Relaxed structures from a DFT study of interstitial H near the interface of amorphous HfO2 on amorphous Al2O3

They can include metastable forms and reference structures, such as a clean host or a free molecule. Learned potentials proposed many of the starting structures, and made any amorphous part.

A periodic cell (Al52HHf40O158, net moment 1 μB), relaxed in r2SCAN:
251
Lattice="11 0 0 0 11 0 0 0 23.3476" pbc="T T T"
Al 1.326 1.51 -0.001
Al 7.778 5.694 -0.002
Al 3.294 7.12 0.048
O 0.767 4.506 0.15
Hf 0.037 6.544 0.223
Hf 1.284 9.424 0.449
Hf 4.698 2.267 0.462
O 9.692 3.058 0.535
O 3.762 5.422 0.52
O 2.483 0.152 0.623
O 7.201 7.269 0.554
Hf 8.18 1.843 0.84
Hf 8.066 8.95 1.1
Hf 4.409 9.974 1.087
O 1.739 7.461 1.16
O 10.122 8.28 1.155
O 4.415 7.818 1.343
O 8.625 10.993 1.484
O 7.453 4.959 1.594
O 0.999 1.929 1.726
O 6.321 9.827 1.788
O 5.055 3.75 1.944
Hf 5.262 5.806 1.944
O 10.164 5.655 2.011
O 4.443 1.201 2.066
Hf 0.073 3.772 2.164
O 1.047 9.704 2.489
O 7.079 1.779 2.641
Hf 2.407 0.748 2.848
Hf 2.802 8.129 3.021
O 3.612 10.053 2.955
O 1.641 4.405 3.052
Hf 10.638 8.252 3.175
O 8.427 9.016 3.172
Hf 8.403 5.255 3.325
O 3.823 6.349 3.315
Hf 7.355 10.883 3.366
O 9.533 3.482 3.536
O 6.576 6.466 3.497
Hf 5.283 2.671 3.683
O 1.155 7.11 3.716
O 3.462 1.911 4.175
O 9.376 6.94 4.209
O 7.073 3.971 4.345
O 8.937 0.543 4.496
O 1.245 0.876 4.474
O 4.492 4.312 4.553
Hf 2.533 5.272 4.585
Hf 7.417 7.936 4.744
O 6.325 9.757 4.723
Hf 8.371 2.501 5.048
O 3.111 8.46 5.01
O 10.743 9.14 4.982
O 6.417 1.57 5.162
Hf 10.741 0.096 5.491
O 1.873 3.581 5.58
Hf 5.664 5.576 5.672
O 7.69 6.072 5.792
O 5.693 7.603 5.851
Hf 4.554 9.302 5.968
O 4.116 0.287 6.072
Hf 2.585 1.687 6.117
O 10.013 5.109 6.143
O 1.276 6.098 6.081
Hf 10.473 7.209 6.118
O 10.247 2.08 6.178
O 8.539 8.621 6.228
O 3.769 5.85 6.505
O 1.378 0.05 6.852
O 8.07 3.186 6.903
O 4.301 2.842 6.978
Hf 0.608 4.177 7.022
Hf 5.609 1.249 7.17
O 0.861 8.235 7.343
O 9.861 10.633 7.411
O 7.686 0.835 7.511
O 6.238 5.021 7.549
Hf 8.379 5.119 7.498
Hf 7.871 9.847 7.585
Hf 2.517 6.99 7.654
O 5.83 10.133 7.665
O 1.562 2.468 7.843
O 3.66 8.725 7.831
O 9.538 6.945 7.879
Hf 9.384 1.816 8.076
O 10.03 3.821 8.422
O 1.457 5.376 8.425
Hf 0.606 9.964 8.372
O 3.824 0.814 8.648
Hf 4.818 4.053 8.606
O 5.951 2.384 8.905
O 4.076 5.921 9.305
O 10.957 0.845 9.369
O 8.361 9.267 9.377
Hf 4.254 9.952 9.399
Hf 2.182 1.676 9.605
O 8.342 5.494 9.556
O 3.14 3.536 9.706
O 2.094 10.364 9.752
O 2.2 7.346 9.945
Hf 9.4 7.356 9.876
O 10.956 8.707 9.933
O 8.816 2.2 9.997
O 5.77 8.472 10.002
Hf 2.143 5.264 10.305
O 5.841 10.971 10.391
Hf 9.55 4.069 10.514
O 0.736 3.816 10.552
O 5.591 4.008 10.784
Hf 5.586 1.92 10.857
Hf 4.512 7.16 10.858
O 10.505 6.075 11.012
Hf 7.212 9.624 11.063
O 3.708 1.498 11.236
O 3.626 8.985 11.23
Hf 10.159 0.858 11.283
Hf 1.508 8.914 11.341
O 8.344 7.891 11.504
O 1.259 1.467 11.576
O 8.22 0.284 11.771
Al 6.491 4.773 12.047
O 3.191 5.98 12.018
O 6.111 6.515 12.027
O 10.134 2.702 12.124
O 8.226 4.454 12.054
O 10.955 10.137 12.099
Al 0.839 3.192 12.211
Al 2.718 1.233 12.706
O 6.45 2.09 12.69
Al 10.721 6.304 12.768
O 1.096 7.479 12.835
Al 7.451 7.347 12.975
O 6.791 9.11 13.003
O 0.611 4.798 13.088
O 2.115 10.466 13.196
Al 8.1 1.341 13.325
O 2.234 2.949 13.319
O 9.043 6.362 13.573
Al 2.718 6.654 13.619
O 4.202 0.685 13.68
O 9.785 0.721 13.702
O 6.556 4.61 13.847
Al 0.319 10.676 13.848
Al 8.346 4.551 13.96
O 3.534 8.224 14.008
Al 5.609 1.568 14.185
O 8.611 2.819 14.3
Al 3.55 10.039 14.26
O 6.998 0.493 14.531
O 4.347 5.891 14.511
Al 1.513 4.128 14.63
O 6.735 7.311 14.746
Al 6.827 9.729 14.667
O 0.869 1.225 14.813
Al 10.209 2.124 14.892
Al 4.887 7.552 15.025
Al 5.367 4.628 15.124
O 1.916 5.883 15.053
O 10.837 9.649 15.214
O 10.838 3.809 15.327
O 5.175 9.528 15.315
O 5.22 2.822 15.383
O 8.234 9.179 15.596
O 8.421 5.202 15.789
O 3.037 10.79 15.798
Al 2.213 1.383 15.931
O 2.432 3.247 15.915
Al 8.217 7.292 15.86
O 9.993 7.074 16.196
O 9.676 1.215 16.32
Al 9.345 10.414 16.323
Al 10.249 5.174 16.413
Al 0.065 8.452 16.498
O 4.321 7.399 16.7
Al 2.27 6.284 16.787
O 5.857 4.883 16.879
Al 4.383 10.296 16.98
Al 5.509 2.416 17.143
O 1.643 7.95 17.16
O 5.259 0.755 17.31
Al 7.646 4.647 17.323
O 0.735 5.501 17.326
O 7.256 2.84 17.366
O 7.387 7.167 17.479
O 2.406 1.611 17.639
Al 8.533 1.65 17.556
O 10.341 9.678 17.631
O 8.027 10.973 17.584
Al 2.511 3.449 17.711
Al 5.646 7.627 17.818
O 9.603 4.351 17.914
O 3.205 5.205 17.854
O 5.578 9.352 18.059
O 3.03 10.106 18.271
O 4.369 3.164 18.384
Al 4.9 4.977 18.437
Al 2.163 8.665 18.7
Al 6.965 10.211 18.717
O 1.2 3.573 18.94
Al 0.156 5.074 19.009
Al 2.557 0.608 19.063
O 9.167 2.027 19.128
O 7.652 5.112 19.066
O 5.346 6.566 19.165
Al 8.078 6.948 19.242
Al 10.686 10.36 19.232
O 9.811 6.792 19.448
O 0.804 0.678 19.487
O 7.801 8.849 19.496
Al 8.849 3.815 19.577
O 0.715 8.996 19.675
O 1.18 6.255 19.912
O 3.122 7.902 19.931
O 6.778 0.407 20.095
O 2.741 1.938 20.247
Al 0.964 2.357 20.206
O 5.374 4.398 20.233
Al 3.995 3.162 20.343
Al 0.051 7.531 20.43
O 9.509 10.776 20.443
O 10.319 4.173 20.532
Al 8.338 1.266 20.555
O 3.716 10.646 20.723
Al 2.73 6.265 20.757
O 7.873 3.02 20.855
Al 5.795 6.047 20.95
O 7.317 6.973 20.954
O 3.008 4.481 21.1
Al 4.074 8.717 21.198
Al 7.348 8.701 21.202
Al 5.42 0.279 21.308
H 3.147 0.017 21.413
O 5.104 2.177 21.354
O 5.724 9.371 21.374
Al 6.405 3.448 21.625
O 4.391 6.92 21.709
O 0.498 2.394 21.932
O 0.024 8.017 22.129
Al 9.624 10.637 22.203
O 8.542 1.023 22.334
Al 10.385 3.852 22.37
O 6.447 5.062 22.358
O 1.972 6.321 22.381
O 8.419 9.342 22.449
O 9.437 5.478 22.712
O 3.133 8.909 22.728
Al 2.514 4.535 22.887
O 0.183 10.954 22.946
O 5.127 0.336 23.05
O 2.837 2.766 23.221
O 6.618 2.679 23.279

A periodic cell (Al52HHf40O158, charge -1), relaxed in r2SCAN:
251
Lattice="11 0 0 0 11 0 0 0 23.3476" pbc="T T T"
Al 1.336 1.502 0.015
Al 3.305 7.113 0.056
O 0.771 4.506 0.15
Hf 0.03 6.552 0.215
Hf 4.692 2.221 0.465
O 9.707 3.049 0.542
O 3.751 5.408 0.526
O 7.284 7.294 0.467
Hf 1.369 9.413 0.514
O 2.529 0.176 0.674
Hf 8.194 1.843 0.85
Hf 8.082 8.958 1.1
Hf 4.359 9.945 1.135
O 1.739 7.423 1.17
O 10.143 8.274 1.17
O 4.461 7.766 1.339
O 8.645 0.004 1.49
O 7.426 4.977 1.586
O 1.01 1.929 1.741
O 6.341 9.808 1.804
O 5.046 3.727 1.928
O 10.134 5.627 2.003
Hf 5.211 5.787 1.989
O 4.479 1.199 2.103
Hf 0.078 3.766 2.164
O 1.047 9.724 2.545
O 7.111 1.794 2.668
Hf 2.431 0.732 2.877
O 1.642 4.419 3.047
Hf 2.787 8.169 2.962
O 3.668 10.075 3.078
Hf 10.649 8.276 3.189
O 8.443 9.028 3.183
Hf 8.41 5.265 3.299
O 3.813 6.372 3.347
Hf 7.346 10.875 3.35
O 9.533 3.482 3.535
O 6.581 6.478 3.497
Hf 5.278 2.679 3.679
O 1.136 7.099 3.713
O 3.454 1.937 4.186
O 9.367 6.947 4.212
O 7.075 3.988 4.342
O 8.925 0.546 4.508
O 1.239 0.895 4.489
O 4.495 4.336 4.525
Hf 2.502 5.327 4.568
Hf 7.413 7.946 4.741
O 6.334 9.775 4.736
Hf 8.36 2.509 5.032
O 10.736 9.143 5.016
O 3.063 8.443 5.052
O 6.398 1.597 5.18
Hf 10.729 0.106 5.489
O 1.859 3.614 5.58
Hf 5.654 5.594 5.657
O 7.676 6.098 5.812
O 5.67 7.617 5.832
Hf 4.518 9.316 5.923
O 4.09 0.306 6.086
Hf 2.564 1.714 6.109
O 10.002 5.12 6.144
O 1.261 6.121 6.09
Hf 10.457 7.225 6.118
O 10.241 2.09 6.179
O 8.526 8.626 6.24
O 3.762 5.835 6.519
O 1.364 0.071 6.865
O 8.069 3.197 6.898
O 4.279 2.857 6.971
Hf 0.601 4.201 7.022
Hf 5.593 1.263 7.161
O 0.845 8.248 7.358
O 9.844 10.651 7.415
O 7.669 0.851 7.518
O 6.229 5.029 7.543
Hf 8.366 5.13 7.494
Hf 2.516 7.014 7.631
Hf 7.848 9.862 7.58
O 5.811 10.151 7.669
O 1.553 2.492 7.849
O 3.653 8.742 7.827
O 9.533 6.949 7.885
Hf 9.37 1.83 8.065
O 10.023 3.834 8.425
O 1.453 5.403 8.427
Hf 0.593 9.978 8.368
Hf 4.795 4.074 8.578
O 3.817 0.836 8.667
O 5.934 2.411 8.893
O 4.066 5.937 9.306
O 10.951 0.861 9.371
O 8.347 9.275 9.371
Hf 4.248 9.966 9.385
Hf 2.169 1.69 9.604
O 8.331 5.503 9.559
O 3.135 3.548 9.712
O 2.084 10.373 9.752
Hf 9.396 7.367 9.873
O 10.948 8.717 9.939
O 8.807 2.209 9.996
O 2.203 7.364 9.964
O 5.762 8.482 10.001
Hf 2.138 5.277 10.299
O 5.836 10.987 10.391
Hf 9.542 4.078 10.505
O 0.731 3.825 10.552
Hf 5.562 1.941 10.841
O 5.58 4.024 10.786
Hf 4.495 7.177 10.857
O 10.5 6.085 11.011
Hf 7.202 9.634 11.056
O 3.693 1.511 11.247
O 3.625 9.006 11.235
Hf 10.152 0.867 11.277
Hf 1.506 8.927 11.338
O 8.338 7.902 11.502
O 1.247 1.474 11.581
O 8.218 0.288 11.768
Al 6.484 4.79 12.039
O 3.188 5.984 12.023
O 6.101 6.53 12.027
O 10.124 2.709 12.123
O 8.218 4.464 12.051
O 10.945 10.145 12.099
Al 0.828 3.201 12.208
Al 2.704 1.238 12.71
O 6.437 2.087 12.679
Al 10.717 6.312 12.765
O 1.091 7.485 12.841
Al 7.445 7.358 12.971
O 6.786 9.119 13.002
O 0.599 4.803 13.089
O 2.106 10.465 13.191
Al 8.09 1.346 13.316
O 2.221 2.955 13.32
O 9.038 6.371 13.57
Al 2.712 6.655 13.621
O 4.183 0.694 13.695
O 9.775 0.724 13.704
O 6.551 4.62 13.839
Al 0.309 10.676 13.845
Al 8.34 4.555 13.95
O 3.53 8.224 14.01
Al 5.599 1.573 14.178
O 8.6 2.822 14.296
Al 3.539 10.037 14.257
O 6.991 0.499 14.525
O 4.343 5.898 14.522
Al 1.506 4.118 14.631
O 6.735 7.314 14.743
Al 6.827 9.736 14.664
O 0.864 1.218 14.813
Al 10.198 2.119 14.889
Al 4.888 7.559 15.028
Al 5.37 4.636 15.123
O 1.91 5.872 15.052
O 10.834 9.645 15.213
O 10.83 3.801 15.319
O 5.175 9.531 15.307
O 5.217 2.834 15.37
O 8.234 9.181 15.59
O 8.415 5.202 15.78
O 3.018 10.761 15.799
Al 2.208 1.36 15.937
O 2.419 3.228 15.917
Al 8.218 7.288 15.854
O 9.995 7.07 16.187
O 9.668 1.21 16.318
Al 9.345 10.409 16.328
Al 10.237 5.161 16.407
Al 0.067 8.448 16.495
O 4.344 7.424 16.706
Al 2.241 6.259 16.788
O 5.867 4.88 16.874
Al 4.39 10.276 16.973
Al 5.502 2.411 17.127
O 1.643 7.933 17.154
O 5.237 0.755 17.261
Al 7.654 4.623 17.319
O 0.718 5.48 17.324
O 7.248 2.821 17.36
O 7.402 7.175 17.479
O 2.412 1.587 17.643
Al 8.531 1.639 17.563
O 10.35 9.675 17.631
O 8.031 10.961 17.592
Al 2.518 3.426 17.713
O 3.206 5.195 17.834
Al 5.665 7.632 17.825
O 9.582 4.314 17.888
O 5.607 9.359 18.069
O 3.044 10.083 18.266
O 4.368 3.158 18.368
Al 4.901 4.972 18.428
Al 2.178 8.642 18.697
Al 7.005 10.184 18.75
O 1.2 3.555 18.933
Al 0.154 5.06 19.013
Al 2.583 0.585 19.072
O 9.174 2.014 19.13
O 7.656 5.099 19.058
O 5.359 6.556 19.156
Al 8.096 6.93 19.235
Al 10.705 10.343 19.24
O 9.834 6.742 19.399
O 0.83 0.655 19.493
O 7.855 8.831 19.515
Al 8.848 3.8 19.576
O 0.723 8.966 19.664
O 1.203 6.235 19.894
O 3.141 7.885 19.923
O 6.804 0.394 20.107
O 2.757 1.932 20.239
Al 0.983 2.34 20.208
O 5.377 4.385 20.217
Al 4.007 3.155 20.348
Al 0.053 7.495 20.406
O 10.317 4.171 20.52
O 9.542 10.775 20.454
Al 8.363 1.253 20.57
O 3.729 10.634 20.706
Al 2.744 6.255 20.762
O 7.876 3.005 20.852
Al 5.812 6.027 20.94
O 7.337 6.951 20.937
O 3.014 4.469 21.101
Al 4.1 8.692 21.197
Al 7.384 8.676 21.229
Al 5.435 0.253 21.315
O 5.117 2.159 21.343
O 5.751 9.349 21.343
H 3.17 10.985 21.416
Al 6.412 3.423 21.634
O 4.409 6.895 21.698
O 0.51 2.401 21.927
O 10.953 7.95 22.09
Al 9.683 10.645 22.221
O 8.595 1.036 22.343
O 6.459 5.042 22.341
Al 10.393 3.847 22.372
O 1.981 6.323 22.375
O 8.444 9.376 22.453
O 9.436 5.44 22.708
O 3.151 8.889 22.707
Al 2.514 4.528 22.89
O 5.109 0.301 23.046
O 0.25 10.966 22.951
O 2.842 2.758 23.217
O 6.615 2.648 23.282
Al 7.783 5.683 23.335

A periodic cell (Al52HHf40O158, net moment 1 μB), relaxed in r2SCAN:
251
Lattice="11 0 0 0 11 0 0 0 23.3476" pbc="T T T"
Al 1.554 1.762 0.014
Al 7.752 5.69 0.009
O 0.774 4.526 0.124
Hf 0.007 6.566 0.217
Hf 4.78 2.358 0.435
Hf 1.32 9.437 0.373
O 2.4 0.224 0.492
O 9.702 3.046 0.535
O 3.776 5.521 0.508
O 7.044 7.208 0.663
Hf 8.181 1.838 0.816
H 10.214 10.965 0.786
Hf 4.396 10.053 1.005
O 1.711 7.528 1.131
Hf 7.97 8.902 1.132
O 9.979 8.181 1.177
O 4.393 7.915 1.306
O 8.689 10.98 1.484
O 7.511 4.949 1.61
O 1.059 2.004 1.71
O 6.3 9.903 1.778
O 5.096 3.831 1.936
Hf 5.31 5.901 1.891
O 4.382 1.285 2.013
O 10.195 5.655 2.019
Hf 0.071 3.809 2.183
O 0.994 9.74 2.415
O 7.044 1.77 2.575
Hf 2.413 0.804 2.842
O 3.58 10.114 2.866
Hf 2.814 8.172 2.968
O 1.649 4.436 3.054
Hf 10.649 8.271 3.149
O 8.374 9.041 3.182
Hf 8.409 5.263 3.35
O 3.844 6.401 3.277
Hf 7.335 10.911 3.401
O 6.584 6.479 3.504
O 9.548 3.491 3.553
Hf 5.291 2.719 3.657
O 1.177 7.149 3.688
O 3.487 1.929 4.179
O 9.382 6.965 4.199
O 7.08 3.968 4.346
O 8.952 0.564 4.479
O 1.254 0.907 4.468
O 4.492 4.342 4.553
Hf 2.555 5.317 4.569
O 6.317 9.772 4.743
Hf 7.418 7.949 4.755
O 3.137 8.541 4.941
O 10.742 9.158 4.961
O 6.439 1.557 5.11
Hf 8.386 2.511 5.063
Hf 10.757 0.106 5.489
O 1.903 3.609 5.576
Hf 5.662 5.594 5.679
O 7.697 6.076 5.784
O 5.704 7.62 5.868
Hf 4.553 9.312 5.981
O 4.132 0.302 6.074
Hf 2.605 1.709 6.121
O 10.01 5.113 6.132
O 1.27 6.117 6.062
Hf 10.468 7.222 6.108
O 10.258 2.093 6.178
O 8.55 8.628 6.232
O 3.762 5.914 6.469
O 1.389 0.057 6.843
O 8.066 3.191 6.913
O 4.332 2.854 6.984
Hf 0.613 4.18 7.002
Hf 5.625 1.254 7.165
O 0.86 8.248 7.33
O 9.874 10.64 7.408
O 7.704 0.838 7.474
Hf 8.386 5.125 7.5
O 6.239 5.034 7.55
Hf 7.881 9.852 7.59
Hf 2.502 6.998 7.658
O 5.84 10.145 7.681
O 1.572 2.475 7.835
O 3.651 8.734 7.825
O 9.545 6.946 7.875
Hf 9.398 1.817 8.08
O 10.039 3.822 8.418
O 1.461 5.37 8.409
Hf 0.619 9.973 8.373
O 3.829 0.816 8.65
Hf 4.856 4.043 8.641
O 5.974 2.358 8.918
O 4.093 5.915 9.306
O 10.97 0.848 9.369
O 8.372 9.269 9.38
Hf 4.257 9.951 9.401
Hf 2.187 1.684 9.61
O 8.35 5.491 9.554
O 3.152 3.539 9.686
O 2.102 10.365 9.755
O 2.201 7.34 9.926
Hf 9.413 7.349 9.877
O 10.966 8.705 9.927
O 8.822 2.192 9.991
O 5.776 8.464 9.998
Hf 2.153 5.258 10.291
O 5.835 10.954 10.412
Hf 9.561 4.061 10.514
O 0.759 3.8 10.554
O 5.604 3.994 10.783
Hf 5.596 1.9 10.872
Hf 4.523 7.152 10.86
O 10.516 6.061 11.009
Hf 7.219 9.611 11.068
O 3.707 1.52 11.235
O 3.627 8.974 11.226
Hf 10.169 0.848 11.29
Hf 1.51 8.903 11.347
O 8.354 7.877 11.502
O 1.268 1.456 11.583
O 8.225 0.276 11.77
O 3.191 5.962 12.001
O 6.121 6.499 12.024
O 10.143 2.699 12.111
O 8.234 4.44 12.05
Al 6.5 4.756 12.053
O 10.963 10.125 12.101
Al 0.851 3.181 12.221
Al 2.731 1.216 12.714
O 6.463 2.085 12.697
Al 10.729 6.28 12.77
O 1.1 7.458 12.83
Al 7.463 7.328 12.976
O 6.803 9.091 13.002
O 0.618 4.776 13.101
O 2.116 10.458 13.203
Al 8.11 1.331 13.329
O 2.23 2.916 13.35
O 4.244 0.639 13.627
O 9.051 6.339 13.57
Al 2.721 6.615 13.614
O 9.807 0.726 13.684
O 6.567 4.586 13.85
Al 0.326 10.667 13.863
Al 8.357 4.535 13.967
O 3.531 8.196 13.987
Al 5.615 1.542 14.184
Al 3.568 10.018 14.245
O 8.621 2.804 14.301
O 7.008 0.472 14.529
O 4.357 5.858 14.475
Al 1.517 4.088 14.666
O 6.737 7.285 14.739
Al 6.82 9.708 14.668
O 0.859 1.194 14.877
Al 10.213 2.107 14.91
Al 4.882 7.523 15.006
Al 5.369 4.6 15.12
O 1.938 5.839 15.057
O 10.813 9.625 15.201
O 10.833 3.794 15.343
O 5.166 9.491 15.3
O 5.216 2.788 15.391
O 8.219 9.16 15.604
O 8.427 5.178 15.8
O 3.07 10.816 15.763
Al 8.203 7.28 15.872
Al 2.186 1.343 16.027
O 2.407 3.195 15.972
O 9.975 7.06 16.205
O 9.65 1.195 16.32
Al 9.321 10.396 16.338
Al 10.254 5.167 16.43
Al 0.051 8.438 16.486
O 4.286 7.329 16.671
Al 2.298 6.26 16.789
O 5.851 4.875 16.866
Al 4.336 10.3 16.99
O 1.623 7.918 17.122
Al 5.512 2.38 17.156
O 5.314 0.706 17.342
Al 7.628 4.64 17.322
O 0.746 5.494 17.33
O 7.256 2.831 17.364
O 7.353 7.157 17.47
Al 8.517 1.629 17.561
O 10.351 9.684 17.627
O 8.012 10.954 17.595
O 2.483 1.549 17.737
Al 2.546 3.385 17.763
Al 5.605 7.61 17.794
O 9.634 4.351 17.947
O 3.2 5.168 17.883
O 5.507 9.323 18.025
O 2.943 10.083 18.181
O 4.41 3.152 18.4
Al 4.906 4.968 18.435
Al 2.114 8.661 18.649
Al 6.851 10.256 18.682
O 1.196 3.532 18.945
Al 0.191 5.027 19.001
O 9.155 2.01 19.131
O 7.65 5.105 19.055
Al 2.686 0.522 19.242
O 5.327 6.567 19.152
Al 8.013 6.963 19.247
Al 10.707 10.37 19.228
O 9.731 6.858 19.496
O 7.658 8.866 19.486
O 0.856 0.639 19.568
Al 8.864 3.817 19.575
O 0.693 8.981 19.666
O 1.127 6.254 19.929
O 3.086 7.916 19.877
O 6.719 0.437 20.081
Al 0.997 2.319 20.226
O 5.381 4.427 20.236
O 2.754 2.003 20.3
Al 3.99 3.214 20.378
Al 0.007 7.546 20.437
O 9.487 10.742 20.428
Al 8.28 1.266 20.537
O 3.791 10.671 20.5
O 10.334 4.14 20.558
Al 2.709 6.327 20.73
O 7.884 3.035 20.856
Al 5.727 6.083 20.961
O 7.263 6.97 20.968
O 3.01 4.558 21.094
Al 3.989 8.908 21.073
Al 7.212 8.699 21.179
Al 5.289 0.32 21.258
O 5.1 2.257 21.401
O 5.656 9.401 21.481
Al 6.417 3.499 21.599
O 4.343 6.985 21.675
O 0.528 2.334 21.979
O 0.012 8.095 22.143
Al 9.43 10.52 22.148
O 8.449 0.968 22.314
Al 10.395 3.843 22.379
O 6.393 5.093 22.383
O 1.952 6.389 22.37
O 8.289 9.243 22.466
O 9.415 5.493 22.721
O 3.106 8.976 22.671
Al 2.533 4.66 22.873
O 5.14 0.426 23.038
O 2.926 2.923 23.227
O 6.687 2.756 23.266
Al 3.331 7.201 23.318
O 10.756 10.816 23.295
